Relaxed structures from a DFT study of Mg on Cd's site at the coherent twin boundary on (111) in CdTe (F-43m)

They can include metastable forms and reference structures, such as a clean host or a free molecule. Learned potentials proposed many of the starting structures, and made any amorphous part.

A guest at one site (Cd119MgTe120), relaxed in r2SCAN:
240
Lattice="13.9106 -8.0313 0 0 16.0625 0 0 0 37.8799" pbc="T T T"
Te 6.955 -4.016 2.831
Te 11.592 -4.016 2.83
Te 0 -0.001 2.83
Te 4.637 0 2.831
Te 9.273 -0.001 2.832
Te 2.318 4.015 2.831
Te 6.955 4.015 2.831
Te 11.592 4.015 2.831
Te 0 8.031 2.831
Te 4.637 8.031 2.832
Te 9.273 8.031 2.83
Te 2.318 12.046 2.831
Cd 9.274 -5.355 3.777
Cd 2.318 -1.339 3.777
Cd 6.955 -1.339 3.778
Cd 11.592 -1.339 3.778
Cd 0 2.677 3.777
Cd 4.637 2.677 3.778
Cd 9.274 2.677 3.778
Cd 2.318 6.692 3.778
Cd 6.956 6.692 3.778
Cd 11.592 6.692 3.777
Cd 0 10.708 3.777
Cd 4.637 10.708 3.778
Te 9.273 -5.354 6.617
Te 2.317 -1.338 6.617
Te 6.954 -1.339 6.618
Te 11.592 -1.34 6.618
Te -0.001 2.677 6.617
Te 4.636 2.677 6.617
Te 9.273 2.678 6.618
Te 2.317 6.692 6.618
Te 6.956 6.692 6.618
Te 11.592 6.693 6.617
Te -0.001 10.708 6.617
Te 4.636 10.71 6.618
Cd 11.592 -6.693 7.568
Cd 4.634 -2.676 7.571
Cd 9.273 -2.677 7.567
Cd 2.317 1.338 7.569
Cd 6.955 1.339 7.568
Cd 11.591 1.338 7.568
Cd 0 5.352 7.571
Cd 4.637 5.354 7.568
Cd 9.275 5.355 7.571
Cd 2.318 9.369 7.568
Cd 6.954 9.37 7.568
Cd 0 13.386 7.569
Te 11.591 -6.693 10.413
Te 4.632 -2.675 10.417
Te 9.271 -2.677 10.412
Te 2.317 1.338 10.414
Te 6.955 1.34 10.413
Te 11.592 1.338 10.413
Te -0.001 5.35 10.417
Te 4.637 5.355 10.413
Te 9.277 5.357 10.417
Te 2.317 9.369 10.413
Te 6.953 9.371 10.413
Te -0.001 13.386 10.413
Cd 9.273 -5.354 11.359
Cd 2.315 -1.337 11.369
Cd 6.953 -1.337 11.36
Cd 11.591 -1.34 11.36
Cd -0.001 2.674 11.368
Cd 4.636 2.677 11.359
Cd 9.274 2.678 11.36
Cd 2.317 6.692 11.36
Cd 6.955 6.694 11.36
Cd 11.593 6.695 11.368
Cd -0.001 10.709 11.359
Cd 4.634 10.709 11.36
Te 9.273 -5.354 14.198
Te 2.288 -1.321 14.21
Te 6.951 -1.336 14.199
Te 11.592 -1.342 14.199
Te -0.001 2.643 14.21
Te 4.636 2.678 14.198
Te 9.276 2.68 14.199
Te 2.317 6.689 14.199
Te 6.959 6.695 14.199
Te 11.622 6.711 14.21
Te -0.001 10.71 14.198
Te 4.632 10.712 14.199
Cd 6.954 -4.015 15.143
Cd 11.599 -4.021 15.141
Mg 0 0 15.143
Cd 4.628 -0.002 15.141
Cd 9.273 0.001 15.143
Cd 2.311 4.01 15.141
Cd 6.955 4.017 15.143
Cd 11.593 4.026 15.141
Cd -0.001 8.031 15.143
Cd 4.636 8.032 15.143
Cd 9.282 8.029 15.141
Cd 2.316 12.056 15.142
Te 0.001 0.001 17.945
Te 6.955 -4.015 17.983
Te 11.593 -4.016 17.982
Te 4.635 0 17.982
Te 9.273 0.001 17.983
Te 2.317 4.016 17.982
Te 6.955 4.016 17.983
Te 11.592 4.018 17.982
Te -0.001 8.032 17.983
Te 4.637 8.032 17.983
Te 9.275 8.032 17.982
Te 2.317 12.049 17.982
Cd 11.6 -6.697 18.922
Cd 4.636 -2.677 18.929
Cd 9.274 -2.677 18.928
Cd 2.312 1.336 18.923
Cd 6.954 1.339 18.928
Cd 11.592 1.341 18.928
Cd -0.001 5.355 18.929
Cd 4.635 5.354 18.928
Cd 9.273 5.355 18.929
Cd 2.318 9.371 18.928
Cd 6.956 9.37 18.928
Cd -0.001 13.395 18.923
Te 11.595 -6.694 21.762
Te 4.638 -2.677 21.769
Te 9.275 -2.677 21.768
Te 2.316 1.337 21.763
Te 6.955 1.338 21.768
Te 11.592 1.34 21.768
Te 0 5.355 21.769
Te 4.636 5.354 21.768
Te 9.273 5.354 21.769
Te 2.319 9.371 21.768
Te 6.956 9.37 21.768
Te 0 13.388 21.763
Cd 9.276 -5.355 22.711
Cd 2.319 -1.338 22.713
Cd 6.956 -1.339 22.715
Cd 11.592 -1.338 22.715
Cd 0 2.677 22.713
Cd 4.635 2.676 22.711
Cd 9.273 2.677 22.715
Cd 2.318 6.694 22.715
Cd 6.955 6.693 22.715
Cd 11.593 6.693 22.713
Cd 0 10.711 22.711
Cd 4.638 10.708 22.715
Te 9.275 -5.355 25.552
Te 2.319 -1.339 25.553
Te 6.956 -1.339 25.555
Te 11.593 -1.338 25.554
Te 0.001 2.677 25.553
Te 4.636 2.676 25.552
Te 9.274 2.677 25.555
Te 2.319 6.693 25.554
Te 6.955 6.692 25.555
Te 11.593 6.693 25.553
Te 0 10.709 25.552
Te 4.638 10.708 25.554
Cd 6.957 -4.017 26.504
Cd 11.593 -4.016 26.504
Cd 0 0 26.505
Cd 4.637 0 26.505
Cd 9.274 0 26.506
Cd 2.319 4.015 26.505
Cd 6.954 4.014 26.504
Cd 11.593 4.016 26.505
Cd 0 8.033 26.504
Cd 4.637 8.031 26.506
Cd 9.274 8.031 26.505
Cd 2.319 12.047 26.505
Te 6.956 -4.017 29.35
Te 11.593 -4.016 29.35
Te 0 -0.001 29.35
Te 4.637 -0.001 29.35
Te 2.319 4.015 29.35
Te 6.956 4.015 29.35
Te 11.593 4.015 29.35
Te 0 8.031 29.35
Te 9.274 8.031 29.35
Te 2.319 12.046 29.35
Te 9.274 -0.001 29.351
Te 4.637 8.031 29.351
Cd 9.274 -5.355 30.298
Cd 2.319 -1.339 30.297
Cd 6.956 -1.339 30.297
Cd 11.593 -1.339 30.297
Cd 0.001 2.676 30.297
Cd 4.637 2.676 30.298
Cd 9.274 2.677 30.297
Cd 2.319 6.692 30.297
Cd 6.956 6.692 30.297
Cd 11.593 6.692 30.297
Cd 0.001 10.708 30.298
Cd 4.638 10.708 30.297
Te 9.274 -5.355 33.137
Te 2.319 -1.339 33.137
Te 6.956 -1.339 33.137
Te 11.593 -1.34 33.137
Te 0 2.676 33.136
Te 4.637 2.676 33.137
Te 9.274 2.676 33.137
Te 2.319 6.692 33.137
Te 6.956 6.692 33.137
Te 11.593 6.692 33.136
Te 0 10.707 33.137
Te 4.637 10.708 33.137
Cd 11.592 -6.694 34.083
Cd 4.637 -2.678 34.084
Cd 9.274 -2.678 34.084
Cd 2.319 1.338 34.083
Cd 6.956 1.338 34.084
Cd 11.592 1.338 34.084
Cd 0 5.353 34.083
Cd 4.637 5.353 34.084
Cd 9.274 5.353 34.084
Cd 2.319 9.369 34.084
Cd 6.955 9.369 34.084
Cd 0 13.385 34.083
Te 11.592 -6.694 36.923
Te 4.637 -2.678 36.924
Te 9.274 -2.678 36.924
Te 2.318 1.338 36.923
Te 6.955 1.338 36.924
Te 11.592 1.337 36.924
Te 0 5.353 36.924
Te 4.637 5.354 36.924
Te 9.274 5.353 36.924
Te 2.319 9.369 36.924
Te 6.955 9.369 36.924
Te 0 13.385 36.923
Cd 6.955 -4.016 37.871
Cd 11.592 -4.016 37.87
Cd 0 -0.001 37.87
Cd 4.637 -0.001 37.87
Cd 9.274 -0.001 37.872
Cd 2.319 4.015 37.87
Cd 6.955 4.015 37.871
Cd 11.592 4.015 37.87
Cd 0 8.03 37.871
Cd 4.637 8.03 37.872
Cd 9.274 8.03 37.87
Cd 2.318 12.046 37.87

A guest at one site (Cd119MgTe120), relaxed in r2SCAN:
240
Lattice="13.9106 -8.0313 0 0 16.0625 0 0 0 37.8799" pbc="T T T"
Te 6.955 -4.015 2.829
Te 11.593 -4.017 2.828
Te 0 0 2.791
Te 4.635 0 2.828
Te 9.274 0 2.829
Te 2.318 4.014 2.828
Te 6.956 4.016 2.829
Te 11.593 4.017 2.828
Te 0 8.031 2.829
Te 4.637 8.031 2.829
Te 9.275 8.032 2.828
Te 2.318 12.048 2.828
Cd 9.274 -5.354 3.774
Cd 2.311 -1.334 3.769
Cd 6.954 -1.338 3.774
Cd 11.592 -1.339 3.774
Cd 0 2.669 3.769
Cd 4.637 2.677 3.774
Cd 9.275 2.678 3.774
Cd 2.319 6.692 3.774
Cd 6.956 6.693 3.774
Cd 11.599 6.697 3.769
Cd 0 10.709 3.774
Cd 4.636 10.709 3.774
Te 9.274 -5.354 6.614
Te 2.317 -1.337 6.608
Te 6.955 -1.338 6.613
Te 11.592 -1.339 6.614
Te 0 2.675 6.608
Te 4.638 2.677 6.614
Te 9.275 2.677 6.614
Te 2.319 6.692 6.614
Te 6.956 6.693 6.614
Te 11.595 6.694 6.609
Te 0 10.708 6.614
Te 4.636 10.709 6.613
Cd 11.593 -6.693 7.564
Cd 4.635 -2.676 7.561
Cd 9.273 -2.677 7.565
Cd 2.319 1.338 7.563
Cd 6.956 1.339 7.565
Cd 11.593 1.338 7.565
Cd 0.001 5.352 7.561
Cd 4.638 5.354 7.565
Cd 9.277 5.356 7.561
Cd 2.319 9.369 7.565
Cd 6.955 9.37 7.565
Cd 0 13.385 7.563
Te 11.593 -6.693 10.409
Te 4.637 -2.677 10.407
Te 9.274 -2.677 10.41
Te 2.319 1.338 10.408
Te 6.956 1.338 10.41
Te 11.593 1.338 10.41
Te 0.001 5.353 10.407
Te 4.638 5.354 10.41
Te 9.275 5.354 10.407
Te 2.319 9.369 10.41
Te 6.956 9.37 10.41
Te 0.001 13.385 10.408
Cd 9.274 -5.354 11.356
Cd 2.319 -1.339 11.356
Cd 6.955 -1.339 11.356
Cd 11.593 -1.34 11.356
Cd 0 2.677 11.356
Cd 4.637 2.677 11.356
Cd 9.275 2.678 11.356
Cd 2.318 6.692 11.356
Cd 6.957 6.692 11.356
Cd 11.593 6.692 11.356
Cd 0.001 10.708 11.356
Cd 4.637 10.709 11.356
Te 9.274 -5.354 14.196
Te 2.319 -1.339 14.196
Te 6.956 -1.339 14.196
Te 11.593 -1.339 14.196
Te 0.001 2.677 14.196
Te 4.637 2.677 14.196
Te 9.274 2.677 14.196
Te 2.319 6.692 14.196
Te 6.956 6.692 14.196
Te 11.593 6.693 14.196
Te 0.001 10.708 14.196
Te 4.637 10.708 14.195
Cd 6.956 -4.016 15.143
Cd 11.593 -4.016 15.143
Cd 0.001 0 15.142
Cd 4.637 0 15.143
Cd 9.274 0 15.142
Cd 2.319 4.016 15.143
Cd 6.956 4.015 15.143
Cd 11.593 4.015 15.143
Cd 0 8.031 15.143
Cd 4.637 8.031 15.142
Cd 9.274 8.031 15.143
Cd 2.319 12.047 15.143
Te 6.956 -4.016 17.983
Te 11.593 -4.016 17.983
Te 0 0 17.983
Te 4.637 0 17.983
Te 9.274 0 17.982
Te 2.319 4.016 17.983
Te 6.956 4.015 17.983
Te 11.593 4.015 17.983
Te 0 8.031 17.983
Te 4.637 8.031 17.982
Te 9.274 8.031 17.983
Te 2.319 12.047 17.983
Cd 11.593 -6.693 18.93
Cd 4.637 -2.677 18.929
Cd 9.274 -2.677 18.93
Cd 2.319 1.338 18.929
Cd 6.956 1.338 18.93
Cd 11.592 1.338 18.93
Cd 0 5.354 18.93
Cd 4.637 5.354 18.93
Cd 9.274 5.354 18.93
Cd 2.319 9.37 18.93
Cd 6.956 9.37 18.93
Cd 0 13.385 18.929
Te 11.593 -6.693 21.77
Te 4.637 -2.677 21.769
Te 9.274 -2.677 21.77
Te 2.319 1.338 21.77
Te 6.956 1.338 21.77
Te 11.592 1.338 21.77
Te 0 5.354 21.77
Te 4.637 5.354 21.77
Te 9.274 5.354 21.77
Te 2.319 9.37 21.77
Te 6.956 9.37 21.77
Te 0 13.385 21.77
Cd 9.274 -5.354 22.716
Cd 2.319 -1.339 22.716
Cd 6.956 -1.339 22.717
Cd 11.593 -1.339 22.717
Cd 0 2.677 22.716
Cd 4.637 2.677 22.716
Cd 9.274 2.677 22.717
Cd 2.319 6.693 22.717
Cd 6.956 6.693 22.717
Cd 11.592 6.693 22.716
Cd 0 10.708 22.716
Cd 4.637 10.708 22.717
Te 9.274 -5.354 25.556
Te 2.319 -1.339 25.556
Te 6.955 -1.339 25.556
Te 11.593 -1.339 25.557
Te 0 2.677 25.556
Te 4.637 2.677 25.556
Te 9.274 2.677 25.557
Te 2.318 6.693 25.556
Te 6.956 6.692 25.556
Te 11.592 6.693 25.556
Te 0 10.708 25.556
Te 4.637 10.709 25.556
Cd 6.956 -4.016 26.508
Cd 11.592 -4.016 26.508
Cd 0 0 26.507
Cd 4.637 0 26.507
Cd 9.274 0 26.507
Cd 2.319 4.015 26.508
Cd 6.955 4.015 26.508
Cd 11.592 4.016 26.508
Cd 0 8.032 26.508
Cd 4.637 8.031 26.507
Cd 9.274 8.031 26.508
Cd 2.318 12.047 26.507
Te 6.957 -4.017 29.353
Te 11.592 -4.015 29.353
Te 0 0 29.352
Te 4.637 0 29.353
Te 9.274 0 29.352
Te 2.318 4.016 29.353
Te 6.953 4.014 29.353
Te 11.592 4.016 29.353
Te 0 8.034 29.354
Te 4.637 8.031 29.352
Te 9.274 8.031 29.353
Te 2.319 12.047 29.353
Cd 9.276 -5.355 30.303
Cd 2.318 -1.338 30.3
Cd 6.956 -1.339 30.299
Cd 11.592 -1.338 30.299
Cd 0 2.677 30.3
Cd 4.635 2.676 30.303
Cd 9.273 2.677 30.299
Cd 2.318 6.693 30.299
Cd 6.955 6.692 30.299
Cd 11.592 6.693 30.3
Cd 0 10.711 30.303
Cd 4.637 10.708 30.299
Te 9.277 -5.356 33.143
Te 2.318 -1.338 33.139
Te 6.956 -1.339 33.138
Te 11.592 -1.337 33.138
Te -0.001 2.677 33.139
Te 4.633 2.675 33.142
Te 9.272 2.677 33.138
Te 2.318 6.694 33.138
Te 6.954 6.692 33.138
Te 11.592 6.693 33.139
Te 0 10.713 33.143
Te 4.638 10.708 33.138
Cd 11.594 -6.694 34.095
Cd 4.637 -2.677 34.084
Cd 9.275 -2.677 34.084
Cd 2.316 1.338 34.093
Cd 6.954 1.338 34.085
Cd 11.592 1.34 34.085
Cd 0 5.354 34.084
Cd 4.635 5.354 34.084
Cd 9.273 5.354 34.084
Cd 2.318 9.371 34.085
Cd 6.956 9.369 34.084
Cd 0 13.388 34.094
Te 11.622 -6.71 36.937
Te 4.636 -2.677 36.923
Te 9.277 -2.679 36.924
Te 2.288 1.321 36.936
Te 6.951 1.337 36.925
Te 11.592 1.343 36.925
Te 0 5.354 36.924
Te 4.633 5.352 36.924
Te 9.274 5.354 36.924
Te 2.318 9.374 36.925
Te 6.959 9.368 36.924
Te 0 13.421 36.936
Cd 6.955 -4.016 37.869
Cd 11.593 -4.024 37.867
Mg 0 0 37.869
Cd 4.628 0.003 37.867
Cd 9.274 0 37.869
Cd 2.316 4.007 37.868
Cd 6.954 4.015 37.869
Cd 11.599 4.022 37.867
Cd 0 8.032 37.869
Cd 4.637 8.031 37.869
Cd 9.282 8.034 37.867
Cd 2.311 12.053 37.866
